Relaxed surfaces of Hf2Ta5Fe6 (R-3m)

Miller indices refer to the conventional cell with roughly a = 5.0 Å, c = 27.0 Å. A slab's termination, or an adsorbate's site, needn't be the most stable one. Unless it was free, the lattice is the bulk crystal's, which may come from another functional.

A (0001) slab (12 Fe, 4 Hf and 10 Ta atoms, net moment 0.7 μB), relaxed in r2SCAN with the first 13 atoms held:
26
Lattice="4.9787 0 0 -2.4894 4.3117 0 0 0 31.8105" pbc="T T F"
Hf 0 0 6.373
Ta 2.489 1.437 6.725
Hf 0 2.874 7.343
Fe 1.234 0.712 8.921
Fe 3.745 0.712 8.921
Fe 2.489 2.887 8.921
Ta 0 2.874 10.113
Ta 0 0 11.362
Ta 2.489 1.437 11.393
Ta 0 2.874 12.642
Fe 1.264 0.73 13.835
Fe 3.714 0.73 13.835
Fe 2.489 2.852 13.835
Hf 0 2.874 15.478
Ta 0 0 15.99
Hf 2.489 1.437 16.506
Fe 0 1.459 18.143
Fe -1.226 3.582 18.143
Fe 1.226 3.582 18.143
Ta 2.489 1.437 19.341
Ta 0 2.874 20.547
Ta 0 0 20.579
Ta 2.489 1.437 21.957
Fe 0 1.441 22.905
Fe -1.242 3.591 22.905
Fe 1.242 3.591 22.905

A (0001) slab with H added as an adsorbate (36 Fe, 1 H, 12 Hf and 30 Ta atoms, net moment 2.4 μB), relaxed in r2SCAN with the first 39 atoms held:
79
Lattice="0 8.6234 0 -7.4681 4.3117 0 0 0 31.8105" pbc="T T F"
Hf 0 0 6.373
Hf -2.489 4.312 6.373
Hf -4.979 8.623 6.373
Ta -2.489 1.437 6.725
Ta -4.979 5.749 6.725
Ta 0 5.749 6.725
Hf -4.979 2.874 7.343
Hf 0 2.874 7.343
Hf -2.489 7.186 7.343
Fe -1.234 0.712 8.921
Fe -2.489 2.887 8.921
Fe -6.235 5.024 8.921
Fe -3.723 5.024 8.921
Fe -1.256 5.024 8.921
Fe -4.979 7.199 8.921
Fe 0 7.199 8.921
Fe -6.212 9.336 8.921
Fe -3.745 9.336 8.921
Ta -4.979 2.874 10.113
Ta 0 2.874 10.113
Ta -2.489 7.186 10.113
Ta 0 0 11.362
Ta -2.489 1.437 11.393
Ta -2.489 4.312 11.362
Ta -4.979 5.749 11.393
Ta 0 5.749 11.393
Ta -4.979 8.623 11.362
Ta -4.979 2.874 12.642
Ta 0 2.874 12.642
Ta -2.489 7.186 12.642
Fe -1.264 0.73 13.835
Fe -2.489 2.852 13.835
Fe -6.204 5.042 13.835
Fe -3.754 5.042 13.835
Fe -1.225 5.042 13.835
Fe -4.979 7.164 13.835
Fe 0 7.164 13.835
Fe -6.243 9.353 13.835
Fe -3.714 9.353 13.835
Hf -4.979 2.874 15.483
Hf 0 2.875 15.483
Hf -2.49 7.186 15.483
Ta 0 0 15.993
Ta -2.489 4.312 15.994
Ta -4.979 8.623 15.994
Hf -2.489 1.437 16.511
Hf -4.979 5.749 16.511
Hf 0 5.75 16.511
Fe 0 1.46 18.148
Fe -6.204 3.582 18.148
Fe -3.751 3.581 18.149
Fe -1.226 3.584 18.149
Fe -2.491 5.77 18.149
Fe -6.243 7.896 18.149
Fe -3.717 7.893 18.149
Fe -1.264 7.893 18.148
Fe -4.977 10.082 18.149
Ta -2.486 1.435 19.349
Ta -4.983 5.747 19.349
Ta 0 5.753 19.349
Ta 0 0 20.572
Ta -4.981 2.876 20.56
Ta 0 2.872 20.56
Ta -2.489 4.312 20.581
Ta -2.487 7.187 20.56
Ta -4.979 8.623 20.581
Ta -2.481 1.433 21.968
Ta -4.987 5.744 21.968
Ta 0 5.758 21.968
Fe -3.739 3.589 22.911
Fe -1.238 3.591 22.911
Fe -2.491 5.755 22.911
Fe -6.23 7.903 22.911
Fe -3.729 7.901 22.911
Fe -4.978 10.067 22.911
Fe 0 1.44 22.95
Fe -6.221 3.592 22.95
Fe -1.247 7.904 22.95
H 0 0 24.04
